Relaxed structures from a DFT study of Sb on W's site at the 1/2⟨111⟩ screw dislocation in W (Im-3m)

They can include metastable forms and reference structures, such as a clean host or a free molecule. Learned potentials proposed many of the starting structures, and made any amorphous part.

The defect in the dipole's cell (SbW692), relaxed in PBEsol with the first 510 atoms held:
693
Lattice="27.0911 -24.573 1.3645 27.0911 24.573 -1.3645 0 0 8.1959" pbc="T T T"
W 27.739 21.22 -1.048
W 14.846 12.286 -0.56
W 38.057 12.286 -0.622
W 18.725 10.058 -0.394
W 34.188 10.056 -0.444
W 18.725 14.513 -0.394
W 34.188 14.516 -0.444
W 18.73 5.598 -0.292
W 22.596 7.825 -0.271
W 30.321 7.82 -0.297
W 26.46 10.053 -0.285
W 22.595 12.285 -0.315
W 30.324 12.285 -0.341
W 26.46 14.517 -0.285
W 22.596 16.746 -0.27
W 30.321 16.75 -0.297
W 30.312 3.35 -0.165
W 26.457 5.587 -0.202
W 26.457 18.983 -0.201
W 30.312 21.222 -0.164
W 18.73 1.13 -0.056
W 9.648 3.382 -0.082
W 22.593 3.359 -0.137
W 44.512 5.593 -0.102
W 26.447 1.117 -0.048
W 26.448 23.455 -0.047
W 40.648 3.377 0.072
W 9.663 7.834 0.073
W 34.16 -3.37 0.227
W 14.889 -1.138 0.218
W 38.027 -1.144 0.23
W 40.638 7.83 0.151
W 47.11 -3.366 0.29
W 13.558 5.616 0.33
W 13.552 10.061 0.293
W 4.501 -1.111 0.377
W 43.255 -1.134 0.372
W 50.966 -1.122 0.412
W 36.764 5.599 0.416
W 36.767 10.057 0.356
W 36.767 14.515 0.355
W 14.84 -5.6 0.491
W 8.349 1.134 0.536
W 47.103 1.11 0.531
W 17.436 7.83 0.506
W 32.897 7.823 0.546
W 17.432 12.285 0.46
W 32.9 12.285 0.502
W 32.897 16.749 0.546
W 38.052 -10.062 0.614
W 38.046 -5.617 0.577
W 4.494 3.365 0.618
W 21.306 10.056 0.584
W 29.036 10.053 0.603
W 25.172 12.285 0.616
W 21.306 14.514 0.584
W 29.035 14.518 0.603
W 13.577 1.143 0.677
W 36.715 1.137 0.689
W 17.444 3.369 0.681
W 32.885 3.353 0.693
W 21.307 5.595 0.679
W 29.031 5.586 0.688
W 25.172 7.822 0.658
W 25.172 16.748 0.659
W 21.307 18.976 0.68
W 29.031 18.985 0.689
W 10.966 -7.831 0.756
W 41.941 -7.835 0.835
W 10.956 -3.378 0.835
W 25.167 3.355 0.781
W 43.236 3.365 0.773
W 25.166 21.217 0.783
W 21.302 1.125 0.865
W 29.02 1.113 0.852
W 8.365 5.604 0.854
W 43.219 7.826 0.924
W 7.092 -5.594 1.009
W 41.956 -3.383 0.989
W 17.446 -1.116 1.026
W 32.874 -1.131 0.963
W 45.821 -5.601 1.074
W 39.346 1.143 1.141
W 12.257 3.415 1.137
W 39.347 5.603 1.138
W 12.257 7.837 1.137
W 39.348 10.059 1.138
W 32.874 -18.973 1.198
W 49.684 -3.36 1.23
W 7.067 -1.116 1.246
W 36.739 -3.383 1.285
W 45.821 -1.131 1.311
W 16.141 10.059 1.327
W 35.477 12.286 1.317
W 16.141 14.512 1.328
W 36.754 -7.834 1.438
W 13.556 -3.378 1.437
W 3.211 1.126 1.408
W 49.675 1.114 1.422
W 16.149 5.603 1.419
W 35.477 7.826 1.351
W 35.476 16.746 1.351
W 13.547 -12.287 1.528
W 36.758 -12.287 1.467
W 13.547 -7.831 1.515
W 35.459 3.365 1.501
W 20.017 7.828 1.501
W 23.884 10.054 1.53
W 31.611 10.053 1.461
W 20.015 12.285 1.454
W 27.748 12.285 1.518
W 23.884 14.516 1.531
W 31.611 14.518 1.461
W 20.017 16.743 1.502
W 10.935 1.141 1.594
W 41.98 1.137 1.584
W 7.069 3.37 1.591
W 45.81 3.354 1.582
W 23.882 5.591 1.617
W 31.605 5.588 1.551
W 27.747 7.82 1.56
W 27.747 16.75 1.561
W 23.882 18.98 1.618
W 31.605 18.983 1.552
W 40.643 -10.062 1.658
W 40.648 -5.617 1.696
W 16.163 1.133 1.737
W 31.592 1.111 1.744
W 20.019 3.365 1.655
W 27.739 3.351 1.683
W 27.739 21.22 1.684
W 9.673 -5.6 1.781
W 23.876 1.121 1.778
W 27.728 -23.452 1.859
W 44.527 -7.831 1.871
W 35.441 -1.134 1.903
W 10.956 5.617 1.943
W 41.931 5.599 1.859
W 41.928 10.058 1.919
W 23.865 -21.221 1.955
W 44.535 -3.37 2.048
W 40.669 -1.142 2.046
W 5.793 -3.355 2.058
W 16.145 -3.365 2.138
W 9.624 -1.138 2.056
W 38.057 7.83 2.124
W 38.057 12.286 2.11
W 35.455 -5.603 2.22
W 1.929 -1.114 2.218
W 48.393 -1.127 2.232
W 38.048 3.378 2.202
W 14.85 7.834 2.201
W 14.846 12.286 2.172
W 35.463 -14.513 2.311
W 5.783 1.13 2.329
W 52.247 1.117 2.321
W 18.725 10.058 2.338
W 34.188 10.056 2.288
W 18.725 14.513 2.338
W 34.188 14.516 2.288
W 44.537 1.116 2.394
W 14.865 3.382 2.354
W 48.383 3.351 2.439
W 18.73 5.598 2.44
W 34.182 5.592 2.377
W 30.321 7.82 2.435
W 26.46 10.053 2.447
W 22.595 12.285 2.417
W 30.324 12.285 2.391
W 26.46 14.517 2.447
W 30.321 16.75 2.435
W 39.348 -12.287 2.501
W 12.256 -10.059 2.502
W 39.347 -7.838 2.502
W 12.257 -5.603 2.502
W 39.347 -3.416 2.502
W 12.258 -1.144 2.499
W 26.457 5.587 2.53
W 22.596 7.825 2.461
W 22.596 16.746 2.462
W 26.457 18.983 2.531
W 34.158 1.115 2.613
W 9.648 3.382 2.65
W 22.593 3.359 2.595
W 30.312 3.35 2.567
W 44.512 5.593 2.63
W 30.312 21.222 2.568
W 18.73 1.13 2.676
W 26.447 1.117 2.684
W 26.448 23.455 2.685
W 43.239 -5.604 2.786
W 40.648 3.377 2.804
W 9.663 7.834 2.805
W 26.437 -21.217 2.856
W 8.368 -3.366 2.867
W 40.638 7.83 2.883
W 34.16 -3.37 2.959
W 47.11 -3.366 3.022
W 14.889 -1.138 2.95
W 38.027 -1.144 2.962
W 13.552 10.061 3.025
W 34.168 -16.743 3.132
W 4.501 -1.111 3.109
W 43.255 -1.134 3.104
W 50.966 -1.122 3.144
W 13.558 5.616 3.062
W 36.764 5.599 3.148
W 36.767 10.057 3.088
W 36.767 14.515 3.087
W 14.84 -5.6 3.223
W 17.436 7.83 3.238
W 17.432 12.285 3.192
W 32.9 12.285 3.234
W 38.052 -14.512 3.345
W 38.052 -10.062 3.346
W 38.046 -5.617 3.309
W 8.349 1.134 3.268
W 47.103 1.11 3.263
W 32.897 7.823 3.278
W 21.306 10.056 3.316
W 29.036 10.053 3.335
W 25.172 12.285 3.348
W 21.306 14.514 3.316
W 29.035 14.518 3.335
W 32.897 16.749 3.278
W 13.577 1.143 3.409
W 36.715 1.138 3.421
W 4.494 3.365 3.35
W 17.444 3.369 3.413
W 32.885 3.353 3.425
W 21.307 5.595 3.411
W 29.031 5.586 3.42
W 25.172 7.822 3.39
W 25.172 16.748 3.391
W 21.307 18.976 3.412
W 29.031 18.985 3.421
W 10.966 -7.831 3.488
W 25.167 3.355 3.513
W 43.236 3.365 3.505
W 25.166 21.217 3.515
W 41.941 -7.835 3.567
W 10.956 -3.378 3.567
W 21.302 1.125 3.597
W 29.02 1.113 3.584
W 8.365 5.604 3.586
W 7.092 -5.594 3.741
W 41.956 -3.383 3.721
W 32.874 -1.131 3.695
W 43.219 7.826 3.656
W 29.011 -21.213 3.774
W 45.821 -5.601 3.806
W 17.446 -1.116 3.758
W 32.874 -18.973 3.93
W 39.346 1.143 3.873
W 12.257 3.415 3.869
W 39.347 5.603 3.87
W 12.257 7.837 3.869
W 39.348 10.059 3.87
W 36.739 -3.383 4.017
W 49.684 -3.36 3.962
W 7.067 -1.116 3.978
W 45.821 -1.131 4.042
W 35.477 12.286 4.049
W 3.211 1.126 4.14
W 35.477 7.826 4.083
W 16.141 10.059 4.059
W 16.141 14.512 4.06
W 35.476 16.746 4.083
W 36.758 -12.287 4.199
W 13.547 -7.831 4.247
W 36.754 -7.834 4.17
W 13.556 -3.378 4.169
W 49.675 1.114 4.154
W 35.459 3.365 4.233
W 16.149 5.603 4.151
W 20.017 7.828 4.233
W 31.611 10.053 4.193
W 20.015 12.285 4.186
W 31.611 14.518 4.193
W 20.017 16.743 4.234
W 13.547 -12.287 4.26
W 10.935 1.141 4.326
W 41.98 1.137 4.316
W 7.069 3.37 4.323
W 45.811 3.354 4.314
W 23.882 5.591 4.349
W 31.605 5.588 4.283
W 27.747 7.82 4.292
W 23.884 10.054 4.262
W 27.748 12.285 4.25
W 23.884 14.516 4.263
W 27.747 16.75 4.293
W 31.605 18.983 4.283
W 40.643 -10.062 4.39
W 40.648 -5.617 4.428
W 20.019 3.365 4.387
W 27.739 3.351 4.415
W 23.882 18.98 4.35
W 27.739 21.22 4.416
W 9.673 -5.6 4.513
W 16.163 1.133 4.469
W 23.876 1.121 4.51
W 31.592 1.111 4.475
W 27.728 -23.452 4.591
W 44.527 -7.831 4.603
W 35.441 -1.134 4.635
W 41.931 5.599 4.591
W 23.865 -21.221 4.687
W 10.956 5.617 4.675
W 41.928 10.058 4.651
W 5.793 -3.355 4.79
W 44.535 -3.37 4.78
W 9.624 -1.138 4.788
W 40.669 -1.142 4.778
W 38.057 12.286 4.842
W 16.145 -3.365 4.87
W 38.048 3.378 4.934
W 14.85 7.834 4.933
W 38.057 7.83 4.856
W 14.846 12.286 4.904
W 35.463 -14.513 5.043
W 35.455 -5.603 4.952
W 1.929 -1.114 4.95
W 48.393 -1.127 4.964
W 34.188 10.056 5.02
W 34.188 14.516 5.02
W 5.783 1.13 5.061
W 44.537 1.116 5.126
W 52.247 1.117 5.053
W 14.865 3.382 5.086
W 34.182 5.592 5.109
W 18.725 10.058 5.07
W 22.595 12.285 5.149
W 30.324 12.285 5.123
W 18.725 14.513 5.07
W 39.348 -12.287 5.233
W 12.256 -10.059 5.234
W 39.347 -7.838 5.234
W 12.257 -5.603 5.234
W 39.347 -3.416 5.234
W 12.258 -1.144 5.231
W 48.383 3.351 5.171
W 18.73 5.598 5.172
W 22.596 7.825 5.193
W 30.321 7.82 5.167
W 26.46 10.053 5.179
W 26.46 14.517 5.179
W 22.596 16.746 5.194
W 30.321 16.75 5.167
W 34.158 1.115 5.345
W 22.593 3.359 5.327
W 30.312 3.35 5.299
W 26.457 5.587 5.262
W 26.457 18.983 5.263
W 30.312 21.222 5.3
W 18.73 1.13 5.408
W 26.447 1.117 5.416
W 9.648 3.382 5.382
W 44.512 5.593 5.362
W 26.448 23.455 5.417
W 43.239 -5.604 5.518
W 40.648 3.377 5.536
W 9.663 7.834 5.537
W 26.437 -21.217 5.588
W 8.368 -3.366 5.599
W 40.638 7.83 5.615
W 34.16 -3.37 5.691
W 14.889 -1.138 5.682
W 38.027 -1.144 5.694
W 47.11 -3.366 5.754
W 4.501 -1.111 5.841
W 43.255 -1.134 5.836
W 13.558 5.616 5.794
W 13.552 10.061 5.757
W 36.767 10.057 5.819
W 36.767 14.515 5.819
W 34.168 -16.743 5.864
W 50.966 -1.122 5.876
W 36.764 5.599 5.88
W 17.432 12.285 5.924
W 14.84 -5.6 5.955
W 38.046 -5.617 6.041
W 8.349 1.134 6
W 47.103 1.11 5.995
W 17.436 7.83 5.97
W 32.897 7.823 6.01
W 21.306 10.056 6.048
W 32.9 12.285 5.966
W 21.306 14.514 6.048
W 32.897 16.749 6.01
W 38.052 -14.512 6.077
W 38.052 -10.062 6.078
W 13.577 1.143 6.141
W 4.494 3.365 6.082
W 17.444 3.369 6.145
W 21.307 5.595 6.143
W 25.172 7.822 6.122
W 29.036 10.053 6.067
W 25.172 12.285 6.08
W 29.035 14.518 6.067
W 25.172 16.748 6.123
W 21.307 18.976 6.144
W 10.966 -7.831 6.22
W 36.715 1.138 6.153
W 25.167 3.355 6.245
W 32.885 3.353 6.157
W 43.236 3.365 6.237
W 29.031 5.586 6.152
W 29.031 18.985 6.153
W 25.166 21.217 6.247
W 41.941 -7.835 6.299
W 10.956 -3.378 6.299
W 21.302 1.125 6.329
W 29.02 1.113 6.316
W 8.365 5.604 6.318
W 32.874 -1.131 6.427
W 43.219 7.826 6.388
W 29.011 -21.213 6.506
W 7.092 -5.594 6.473
W 45.821 -5.601 6.538
W 41.956 -3.383 6.453
W 17.446 -1.116 6.49
W 39.346 1.143 6.604
W 12.257 3.415 6.601
W 39.347 5.603 6.602
W 12.257 7.837 6.601
W 39.348 10.059 6.602
W 32.874 -18.973 6.662
W 36.739 -3.383 6.749
W 49.684 -3.36 6.693
W 7.067 -1.116 6.71
W 45.821 -1.131 6.774
W 35.477 7.826 6.815
W 16.141 10.059 6.791
W 35.477 12.286 6.781
W 16.141 14.512 6.792
W 35.476 16.746 6.815
W 36.758 -12.287 6.931
W 36.754 -7.834 6.902
W 13.556 -3.378 6.901
W 3.211 1.126 6.872
W 49.675 1.114 6.886
W 16.149 5.603 6.883
W 31.611 10.053 6.925
W 20.015 12.285 6.918
W 31.611 14.518 6.926
W 13.547 -12.287 6.992
W 13.547 -7.831 6.979
W 41.98 1.137 7.048
W 35.459 3.365 6.965
W 45.81 3.354 7.046
W 31.605 5.588 7.015
W 20.017 7.828 6.965
W 27.747 7.82 7.024
W 23.884 10.054 6.994
W 27.748 12.285 6.982
W 23.884 14.516 6.995
W 20.017 16.743 6.966
W 27.747 16.75 7.025
W 31.605 18.983 7.016
W 40.643 -10.062 7.122
W 10.935 1.141 7.058
W 7.069 3.37 7.055
W 20.019 3.365 7.119
W 27.739 3.351 7.147
W 23.882 5.591 7.081
W 23.882 18.98 7.082
W 9.673 -5.6 7.245
W 40.648 -5.617 7.16
W 16.163 1.133 7.201
W 23.876 1.121 7.242
W 31.592 1.111 7.208
W 27.728 -23.452 7.323
W 44.527 -7.831 7.335
W 41.931 5.599 7.323
W 23.865 -21.221 7.419
W 35.441 -1.134 7.367
W 10.956 5.617 7.407
W 41.928 10.058 7.383
W 5.793 -3.355 7.522
W 44.535 -3.37 7.512
W 9.624 -1.138 7.52
W 40.669 -1.142 7.51
W 16.145 -3.365 7.602
W 38.057 7.83 7.588
W 35.455 -5.603 7.684
W 1.929 -1.114 7.682
W 48.393 -1.127 7.696
W 38.048 3.378 7.666
W 14.85 7.834 7.665
W 35.463 -14.513 7.775
W 5.783 1.13 7.793
W 52.247 1.117 7.785
W 14.865 3.382 7.819
W 34.182 5.592 7.841
W 44.537 1.116 7.858
W 48.383 3.351 7.903
W 39.348 -12.287 7.966
W 12.256 -10.059 7.966
W 39.347 -7.838 7.966
W 12.257 -5.603 7.966
W 39.347 -3.416 7.966
W 12.258 -1.144 7.963
W 34.158 1.115 8.077
W 43.239 -5.604 8.25
W 26.437 -21.217 8.32
W 8.368 -3.366 8.331
W 34.168 -16.743 8.596
W 38.052 -14.512 8.809
W 29.011 -21.213 9.238
W 18.718 -3.353 0.215
W 47.089 5.587 0.723
W 29.011 -3.359 1.041
W 25.157 -1.116 0.954
W 25.147 -18.986 1.108
W 25.147 -5.577 1.105
W 21.291 -3.35 1.074
W 21.282 -16.752 1.207
W 29.009 -16.748 1.175
W 25.144 -14.529 1.193
W 21.272 -12.291 1.25
W 29.021 -12.292 1.223
Sb 25.151 -10.054 1.192
W 21.273 -7.816 1.204
W 29.018 -7.821 1.176
W 32.875 -5.598 1.199
W 32.88 -14.515 1.301
W 17.415 -10.056 1.347
W 32.88 -10.059 1.303
W 17.42 -5.592 1.263
W 17.414 -14.517 1.351
W 20.011 -1.109 1.895
W 27.729 -1.12 1.86
W 27.722 -18.982 2.02
W 27.727 -5.584 2.022
W 31.586 -3.364 1.983
W 23.864 -3.349 1.955
W 23.857 -16.754 2.079
W 31.588 -16.746 2.137
W 27.726 -14.527 2.111
W 23.83 -12.331 2.143
W 27.775 -10.058 2.13
W 23.83 -7.776 2.093
W 31.59 -7.828 2.138
W 19.997 -5.586 2.087
W 19.991 -14.52 2.179
W 31.593 -12.287 2.186
W 19.983 -10.054 2.182
W 16.126 -12.287 2.321
W 35.467 -10.06 2.312
W 16.126 -7.827 2.288
W 22.583 -1.112 2.786
W 30.303 -1.126 2.773
W 18.718 -3.352 2.947
W 26.438 -3.353 2.857
W 22.572 -18.988 2.951
W 30.297 -18.978 2.959
W 26.434 -16.753 2.981
W 22.566 -14.524 3.039
W 26.436 -12.294 3.03
W 22.559 -10.054 3.043
W 26.434 -7.821 2.979
W 22.569 -5.581 2.951
W 30.299 -5.593 2.959
W 18.706 -16.751 3.094
W 30.301 -14.518 3.055
W 18.701 -12.287 3.138
W 30.305 -10.057 3.057
W 18.703 -7.822 3.093
W 34.171 -7.83 3.134
W 34.174 -12.287 3.179
W 14.837 -10.058 3.283
W 47.09 5.588 3.455
W 25.157 -1.117 3.687
W 25.147 -18.985 3.841
W 25.149 -5.579 3.841
W 29.012 -3.357 3.775
W 21.289 -3.345 3.806
W 21.28 -16.756 3.939
W 29.01 -16.75 3.909
W 25.146 -14.529 3.928
W 21.273 -7.817 3.94
W 29.017 -7.819 3.912
W 32.875 -5.599 3.931
W 32.88 -14.514 4.034
W 21.27 -12.291 3.986
W 29.019 -12.293 3.959
W 25.143 -10.058 3.975
W 32.885 -10.058 4.036
W 17.421 -5.592 3.995
W 17.416 -14.517 4.084
W 17.414 -10.057 4.081
W 20.012 -1.11 4.628
W 27.729 -1.119 4.591
W 27.721 -5.594 4.747
W 23.863 -3.35 4.685
W 31.587 -3.363 4.714
W 27.722 -18.984 4.752
W 23.855 -16.753 4.81
W 27.719 -14.515 4.837
W 27.733 -10.056 4.842
W 23.851 -7.811 4.808
W 19.999 -5.585 4.818
W 31.59 -16.746 4.868
W 19.993 -14.521 4.909
W 23.85 -12.297 4.856
W 31.592 -12.284 4.916
W 19.996 -10.054 4.907
W 31.589 -7.83 4.868
W 35.465 -10.06 5.044
W 16.125 -7.825 5.019
W 16.124 -12.288 5.053
W 22.584 -1.111 5.52
W 30.303 -1.125 5.505
W 26.44 -3.355 5.59
W 22.573 -18.989 5.684
W 30.298 -18.978 5.691
W 26.435 -16.751 5.714
W 26.439 -7.812 5.707
W 22.574 -5.589 5.685
W 30.297 -5.593 5.692
W 18.717 -3.352 5.68
W 18.705 -16.751 5.827
W 22.57 -14.516 5.773
W 30.298 -14.519 5.788
W 26.438 -12.297 5.756
W 22.557 -10.053 5.769
W 30.296 -10.057 5.79
W 18.704 -7.825 5.826
W 18.702 -12.285 5.871
W 34.175 -12.287 5.912
W 34.171 -7.829 5.867
W 14.836 -10.058 6.016
W 47.09 5.589 6.188
W 25.157 -1.117 6.418
W 29.014 -3.355 6.504
W 21.291 -3.349 6.536
W 25.148 -18.985 6.572
W 29.012 -16.753 6.639
W 25.145 -10.052 6.605
W 29.019 -7.822 6.637
W 25.146 -5.576 6.565
W 21.282 -16.753 6.67
W 25.143 -14.528 6.653
W 21.272 -12.292 6.71
W 29.02 -12.29 6.684
W 21.274 -7.814 6.664
W 17.421 -5.593 6.726
W 32.874 -5.599 6.662
W 17.415 -14.517 6.815
W 32.88 -14.515 6.764
W 17.41 -10.056 6.812
W 32.882 -10.059 6.766
W 27.729 -1.12 7.324
W 31.586 -3.364 7.447
W 23.864 -3.348 7.418
W 20.012 -1.111 7.36
W 27.722 -18.983 7.485
W 23.857 -16.755 7.543
W 23.853 -7.812 7.534
W 27.725 -5.586 7.482
W 31.588 -16.746 7.601
W 19.991 -14.521 7.642
W 27.724 -14.524 7.571
W 23.854 -12.289 7.584
W 31.593 -12.287 7.649
W 19.986 -10.054 7.64
W 27.726 -10.055 7.568
W 31.591 -7.828 7.601
W 19.996 -5.586 7.551
W 16.125 -12.287 7.786
W 35.465 -10.06 7.777
W 16.125 -7.826 7.752
W 30.304 -1.124 8.238
W 26.438 -3.353 8.32
W 22.584 -1.113 8.251
W 22.572 -18.987 8.415
W 30.298 -18.979 8.423
W 26.433 -16.752 8.444
W 26.458 -7.776 8.419
W 22.568 -5.577 8.41
W 30.299 -5.594 8.422
W 22.565 -14.527 8.498
W 30.301 -14.518 8.518
W 26.46 -12.333 8.469
W 22.518 -10.052 8.484
W 30.309 -10.057 8.517
W 18.706 -16.751 8.558
W 18.702 -12.286 8.601
W 34.174 -12.286 8.644
W 18.704 -7.823 8.557
W 34.17 -7.831 8.598
W 14.834 -10.058 8.748
